Relaxed crystal structures

Na7O3(OH) (P4/nmm), relaxed in r2SCAN+rVV10:
{"group": "P4/nmm", "origin": 1, "cell": {"a": 3.922, "c": 20.914}, "sites": [["Na", "2a", 0, 0, 0], ["Na", "4f", 0, 0, 0.1303], ["Na", "4f", 0, 0, 0.2606], ["Na", "4f", 0, 0, 0.3911], ["O", "2c", 0, 0.5, 0.0652], ["O", "2c", 0, 0.5, 0.8045], ["O", "2c", 0, 0.5, 0.3258], ["O", "2c", 0, 0.5, 0.5588], ["H", "2c", 0, 0.5, 0.5129]]}

Na5O2(OH) (Cmc21), relaxed in r2SCAN+rVV10:
{"group": "Cmc2_1", "cell": {"a": 3.967, "b": 30.478, "c": 3.906}, "sites": [["Na", "4a", 0, 0.0695, 0], ["Na", "4a", 0, 0.16, 0.0041], ["Na", "4a", 0, 0.2494, 0.0038], ["Na", "4a", 0, 0.3386, 0.0038], ["Na", "4a", 0, 0.4269, 0.0029], ["O", "4a", 0, 0.116, 0.5038], ["O", "4a", 0, 0.2946, 0.5038], ["O", "4a", 0, 0.464, 0.49], ["H", "4a", 0, 0.4903, 0.6313]]}

Na4PtO2(OH)2 (Cmmm), relaxed in r2SCAN+rVV10:
{"group": "Cmmm", "cell": {"a": 3.238, "b": 18.708, "c": 4.489}, "sites": [["Pt", "2a", 0, 0, 0], ["O", "4i", 0, 0.4315, 0], ["Na", "4j", 0, 0.4074, 0.5], ["Na", "4i", 0, 0.156, 0], ["O", "4j", 0, 0.1787, 0.5], ["H", "4j", 0, 0.2302, 0.5]]}

Na7O3(OH) (Cmc21), relaxed in r2SCAN+rVV10:
{"group": "Cmc2_1", "cell": {"a": 3.939, "b": 41.466, "c": 3.896}, "sites": [["Na", "4a", 0, 0.0515, 0], ["Na", "4a", 0, 0.1181, 0.0038], ["Na", "4a", 0, 0.184, 0.0036], ["Na", "4a", 0, 0.2499, 0.0036], ["Na", "4a", 0, 0.3155, 0.0036], ["Na", "4a", 0, 0.3811, 0.0035], ["Na", "4a", 0, 0.4462, 0.0027], ["O", "4a", 0, 0.0856, 0.5036], ["O", "4a", 0, 0.2171, 0.5036], ["O", "4a", 0, 0.3486, 0.5036], ["O", "4a", 0, 0.4735, 0.4898], ["H", "4a", 0, 0.4928, 0.6309]]}

Na7O3(OH) (R3m), relaxed in r2SCAN+rVV10:
{"group": "R3m", "cell": {"a": 8.04, "c": 8.793}, "sites": [["Na", "9b", 0.8042, 0.1958, 0.147], ["Na", "9b", 0.1659, 0.8341, 0.2842], ["Na", "3a", 0, 0, 0.4672], ["O", "9b", 0.8223, 0.1777, 0.8804], ["O", "3a", 0, 0, 0.2107], ["H", "3a", 0, 0, 0.1007]]}
